Relaxed structures: amorphous Zn54Sn25Ga21 oxide

A learned potential made each cell by melting and quenching, and DFT then relaxed it at 0 K.

A cell of the glass, with its volume free (Ga8O57Sn11Zn23), relaxed in r2SCAN+rVV10:
99
Lattice="10.6464 0 0 0 10.6464 0 0 0 10.6464" pbc="T T T"
O 2.898 2.684 0.303
O 4.898 1.034 0.381
Ga 9.685 9.779 0.429
O 7.924 9.06 0.473
Sn 1.061 3.431 0.718
Zn 0.831 7.297 0.754
O 5.088 8.964 0.792
O 2.71 7.187 0.918
Zn 8.517 5.95 0.993
O 6.546 6.576 1.097
O 7.918 1.72 1.344
Zn 3.428 5.55 1.548
Sn 3.158 1.058 1.588
O 5.145 3.418 1.707
O 9.971 3.886 1.654
O 2.284 9.96 1.733
O 1.218 1.781 1.93
O 10.067 6.791 1.899
Zn 3.545 8.565 1.907
Sn 6.612 8.487 2.001
O 10.072 10.011 2.182
Zn 6.001 1.623 2.272
Zn 5.957 5.047 2.322
O 1.81 4.598 2.454
Ga 8.408 3.072 2.602
O 7.862 4.87 2.674
Ga 0.027 5.298 2.722
O 6.639 10.344 2.949
Zn 8.566 0.245 2.967
O 4.272 1.046 3.246
Zn 0.976 9.387 3.157
O 4.254 5.555 3.341
O 7.744 7.683 3.387
O 4.829 8.512 3.433
Ga 0.587 1.716 3.672
O 9.482 2.119 3.835
O 6.968 2.539 3.77
O 1.824 7.855 4.025
Sn 2.97 4.168 4.206
Zn 8.174 5.856 4.287
O 2.03 2.479 4.525
O 10.153 5.501 4.463
Zn 3.75 7.27 4.5
O 0.779 0.121 4.644
Sn 5.205 10.298 4.579
O 8.551 10.309 4.835
Ga 7.925 8.537 5.004
Zn 5.847 3.135 5.246
Zn 8.11 1.809 5.438
O 2.163 5.546 5.397
Sn 0.694 6.869 5.356
O 9.932 8.289 5.406
O 4.224 3.917 5.728
O 3.508 10.069 5.663
O 5.851 1.164 5.806
O 7.628 6.789 5.849
Zn 2.269 0.848 5.861
Ga 10.147 10.131 5.898
O 6.4 9.184 5.989
O 7.362 3.388 6.402
O 4.244 7.184 6.397
O 9.149 0.839 6.883
Zn 3.598 5.423 6.879
Zn 6.094 7.315 7.043
O 1.395 1.949 7.185
Zn 9.022 6.948 7.177
O 9.452 4.954 7.333
Zn 3.645 8.91 7.271
Zn 7.583 10.195 7.412
Zn 5.068 1.304 7.522
O 0.422 6.973 7.474
O 0.621 10.1 7.491
O 8.708 8.692 7.931
Sn 7.685 4.217 8.161
O 2.235 5.006 8.212
O 6.292 5.642 8.195
Sn 10.457 1.425 8.304
Zn 2.504 3.053 8.263
O 4.234 10.423 8.369
O 4.374 2.809 8.473
Ga 0.835 8.577 8.474
Sn 0.189 5.145 8.734
O 2.597 8.092 8.711
O 8.92 2.735 8.804
O 6.901 0.545 9.026
O 6.077 8.183 8.979
O 0.683 3.079 9.404
Zn 8.102 7.861 9.544
Zn 2.876 6.417 9.602
O 8.883 5.934 9.702
Sn 5.477 9.985 9.816
O 6.804 3.362 9.906
Zn 5.784 6.424 9.92
O 9.683 0.643 10.014
Ga 7.975 1.764 10.106
O 0.032 8.515 10.139
Sn 4.853 3.2 10.373
O 4.267 5.222 10.41
O 1.03 5.393 10.549

A cell of the glass, with its volume free (Ga8O57Sn11Zn23), relaxed in r2SCAN+rVV10:
99
Lattice="10.6399 0 0 0 10.6399 0 0 0 10.6399" pbc="T T T"
O 5.154 0.587 0.039
Ga 3.787 5.079 0.011
O 5.262 3.86 0.101
O 7.876 7.162 0.314
O 4.766 6.656 0.383
Zn 1.492 2.13 0.453
Sn 10.101 10.496 0.543
Sn 1.918 7.665 0.711
O 7.573 0.935 1.09
O 3.424 9.044 1.062
O 7.721 4.179 1.236
Zn 0.79 4.996 1.648
O 2.722 5.804 1.725
O 1.075 0.583 1.753
Zn 7.873 8.351 1.818
O 9.791 5.953 1.929
O 6.085 8.986 1.905
O 1.081 3.231 2.038
Zn 5.546 4.187 2.017
Sn 5.805 0.321 2.06
Zn 5 7.406 2.199
O 9.318 9.591 2.17
Zn 7.782 2.583 2.332
O 1.409 8.282 2.548
O 5.697 2.302 2.601
Ga 8.088 5.569 2.599
Zn 2.468 9.954 2.571
O 6.244 5.88 2.74
O 9.341 1.764 3.066
Zn 10.498 7.43 3.246
O 4.135 0.134 3.311
Sn 0.695 1.927 3.431
O 8.458 7.401 3.531
O 7.007 0.289 3.742
O 4.385 4.252 3.803
Sn 2.874 5.529 3.844
O 7.978 4.129 3.941
Sn 8.951 10.629 3.858
Zn 4.281 2.216 4.017
O 0.929 5.822 4.027
O 4.008 7.204 4
O 0.34 0.141 4.38
O 2.408 2.359 4.46
Zn 6.185 4.719 4.651
Zn 5.476 10.391 4.815
O 0.022 3.112 5.028
O 10.477 7.834 5.318
Ga 9.023 3.84 5.434
Ga 5.228 7.296 5.369
Sn 8.323 7.699 5.522
O 6.806 6.348 5.554
O 6.161 8.866 5.63
O 8.757 9.752 5.643
O 5.087 1.387 5.784
O 2.387 5.019 5.926
Ga 0.554 6.176 5.914
Zn 0.283 9.649 5.891
Sn 1.639 3.168 6.197
O 9.397 5.518 6.189
O 5.931 4.008 6.477
O 8.476 2.63 6.732
O 2.111 1.406 7.003
O 4.619 7.09 7.071
Ga 3.875 1.004 7.198
Sn 6.54 2.254 7.178
O 8.281 7.842 7.542
Zn 5.802 9.021 7.534
O 1.023 6.717 7.64
Zn 5.052 5.2 7.684
O 6.964 0.267 7.811
Zn 8.756 9.766 7.805
O 0.15 9.932 7.758
O 4.025 9.93 7.774
O 0.613 3.559 7.889
Zn 8.35 5.917 7.921
Zn 2.932 7.007 7.866
O 4.812 2.169 8.275
Zn 1.118 0.784 8.583
Zn 9.511 2.953 8.635
Zn 0.592 8.285 8.696
O 3.445 5.339 8.809
O 6.555 5.661 8.949
Zn 1.506 4.812 9.035
O 7.408 2.53 9.197
O 8.957 4.734 9.364
O 2.587 8.168 9.409
O 5.789 8.871 9.477
Sn 7.046 0.586 9.837
O 2.638 0.726 9.832
Sn 3.859 9.721 9.836
O 8.654 10.054 9.788
O 10.498 1.529 9.982
Zn 4.075 2.315 10.046
Ga 7.147 4.207 10.109
Ga 6.264 7.173 10.078
O 2.586 3.573 10.421
O 0.868 6.072 10.474
Zn 9.513 6.182 10.612
O 0.313 8.784 10.571

A cell of the glass, with its volume free (Ga10O58Sn10Zn23), relaxed in r2SCAN+rVV10:
101
Lattice="10.8237 0 0 0 10.8237 0 0 0 10.8237" pbc="T T T"
O 2.244 0.448 0.001
O 6.805 9.093 0.003
Sn 2.936 7.235 0.095
O 7.249 5.11 0.15
O 1.232 8.384 0.179
O 0.253 2.292 0.307
Sn 4.921 9.786 0.346
O 2.836 3.405 0.456
Ga 1.025 3.911 0.9
Ga 8.401 10.092 0.929
Ga 0.849 0.854 1.248
Zn 3.523 1.777 1.416
O 2.369 5.94 1.54
O 4.187 8.237 1.467
O 8.87 3.772 1.631
Zn 3.939 4.664 1.598
O 9.007 8.422 1.572
O 4.63 0.272 1.829
O 10.397 10.516 1.82
Sn 0.168 8.511 1.856
O 7.579 0.49 2.036
Zn 7.058 4.892 2.027
O 5.327 5.696 2.328
Zn 8.286 2.196 2.594
O 1.884 1.486 2.674
O 0.807 4.125 2.71
Zn 9.819 5.086 2.817
O 1.722 9.162 2.934
O 3.85 3.121 2.994
O 0.083 6.82 3.019
O 8.087 6.161 3.247
Sn 5.016 7.425 3.183
Zn 6.101 10.771 3.187
Ga 1.79 6.143 3.28
Zn 8.182 8.111 3.369
O 6.346 8.833 3.369
O 6.946 3.585 3.641
Ga 2.1 3.224 3.734
Zn 2.542 0.123 3.761
O 9.599 1.669 3.897
Zn 10.214 10.702 4.029
O 3.232 7.263 4.104
Zn 5.254 2.888 4.286
O 2.353 4.972 4.574
O 9.074 9.277 4.615
Ga 2.063 8.752 4.744
O 5.906 1.018 4.847
O 9.639 4.549 4.859
Sn 7.422 5.204 4.894
O 5.6 6.228 4.935
O 3.694 9.918 4.956
Ga 10.304 2.796 5.121
O 1.021 10.398 5.106
O 1.306 2.573 5.291
Ga 3.87 5.663 5.45
Zn 10.283 6.324 5.572
O 0.988 7.533 5.615
O 4.224 3.795 5.882
O 8.35 6.638 6.059
Zn 7.453 1.732 6.179
Sn 4.753 0.19 6.406
O 7.256 3.956 6.444
Zn 8.675 9.305 6.39
O 9.345 2.263 6.64
Zn 2.624 2.831 6.717
O 3.515 6.725 6.947
Zn 1.356 10.776 6.93
O 3.063 0.948 7.101
Zn 5.541 3.646 7.241
Zn 9.1 4.124 7.347
O 0.201 5.72 7.331
O 5.832 1.663 7.366
O 5.67 9.499 7.397
O 8.146 0.188 7.456
Sn 1.619 7.119 7.514
Ga 7.881 6.769 7.862
O 1.706 9.044 7.909
Zn 4.655 7.935 7.996
O 8.353 8.514 8.101
O 6.111 6.687 8.405
O 0.435 0.597 8.524
O 2.138 3.426 8.483
Sn 9.411 1.355 8.663
O 8.571 5.341 8.74
O 10.171 3.257 8.898
Sn 7.131 9.93 8.932
Zn 0.654 4.77 8.958
O 5.284 3.845 9.125
O 2.089 6.259 9.305
Zn 6.054 2.061 9.366
Zn 1.556 1.905 9.526
Zn 3.392 4.387 9.539
O 7.921 2.457 9.638
O 5.57 0.275 9.747
O 3.831 8.719 9.744
Zn 1.785 9.788 9.656
Ga 5.971 5.497 9.786
O 8.776 10.685 10.011
Sn 8.93 4.107 10.41
O 4.342 5.791 10.588
O 10.728 5.063 10.806

A cell of the glass, with its volume free (Ga10O58Sn10Zn23), relaxed in r2SCAN+rVV10:
101
Lattice="10.8266 0 0 0 10.8266 0 0 0 10.8266" pbc="T T T"
Sn 8.256 3.279 0.099
O 4.95 5.061 0.109
O 1.474 1.575 0.217
Zn 7.937 10.783 0.429
O 4.384 2.094 0.62
O 7.952 5.269 0.733
Zn 5.013 9.392 0.713
O 10.213 3.396 1.048
O 2.705 6.588 1.032
Zn 10.689 0.987 1.166
Zn 6.89 6.926 1.195
Sn 2.143 8.643 1.179
O 0.496 9.9 1.266
O 10.439 6.89 1.437
Ga 4.217 5.628 1.687
Sn 9.764 8.71 1.727
O 7.112 2.891 1.81
O 3.944 8.83 2.164
O 7.276 10.514 2.236
Zn 4.567 2.457 2.44
Zn 7.251 4.726 2.552
O 5.797 6.091 2.642
O 8.001 7.813 2.568
O 9.518 1.267 2.77
O 3.841 4.178 2.795
Zn 10.491 3.645 3.026
Zn 0.67 6.399 2.991
Sn 7.475 1.466 3.145
O 1.512 8.176 3.101
O 9.601 9.496 3.548
O 5.483 1.291 3.644
O 8.841 4.721 3.652
O 1.224 4.796 3.733
Ga 7.648 9.363 3.73
Zn 3.291 8.374 3.947
Zn 8.758 6.64 4.035
O 0.501 2.328 4.3
Ga 2.993 4.903 4.28
O 5.934 9.074 4.42
Zn 5.617 7.036 4.457
Zn 0.294 8.774 4.604
O 3.722 6.59 4.652
O 10.497 7 4.706
Sn 9.91 0.871 4.799
O 8.208 2.341 4.787
Ga 5.048 10.682 4.84
O 3.324 10.038 4.968
O 8.064 10.662 5.124
O 7.281 6.66 5.351
Zn 8.183 4.293 5.471
O 0.533 10.408 5.463
O 3.098 3.828 5.778
Sn 1.171 2.944 6.07
Zn 7.016 1.887 6.316
Ga 2.172 10.596 6.3
O 5.416 0.766 6.395
Zn 0.132 6.299 6.411
O 10.245 1.831 6.604
O 6.687 3.756 6.57
O 9.18 5.435 6.809
O 2.313 1.529 6.862
Zn 7.483 10.217 7.033
O 1.014 4.662 7.1
Zn 4.206 2.055 7.229
Sn 7.731 6.774 7.341
O 0.638 7.85 7.433
Zn 3.105 4.869 7.5
O 6.82 8.536 7.675
O 2.667 9.902 7.923
O 9.249 9.922 7.913
O 7.742 1.166 7.956
Zn 10.147 4.415 8.279
Zn 2.405 8.093 8.284
O 4.483 3.737 8.366
Ga 6.578 3.971 8.389
O 6.335 5.834 8.367
Sn 9.684 1.073 8.483
O 3.154 6.401 8.771
O 0.062 2.652 8.914
O 8.944 7.227 9.036
Sn 10.418 8.697 8.96
O 3.939 1.278 9.055
O 8.423 4.047 9.093
O 0.376 10.625 9.237
Sn 2.275 0.33 9.607
Zn 4.999 6.488 9.573
Zn 7.269 8.684 9.561
O 6.424 2.788 9.903
O 0.193 5.228 9.909
Ga 5.436 1.233 10.135
O 1.189 7.92 10.135
Ga 4.124 3.537 10.247
Ga 1.858 6.017 10.223
O 2.393 4.163 10.395
O 6.22 10.464 10.42
Ga 0.759 3.28 10.532
O 9.03 1.349 10.586
Zn 9.49 6.078 10.693
O 5.916 7.819 10.675
O 3.189 9.769 10.686
O 8.933 9.14 10.76
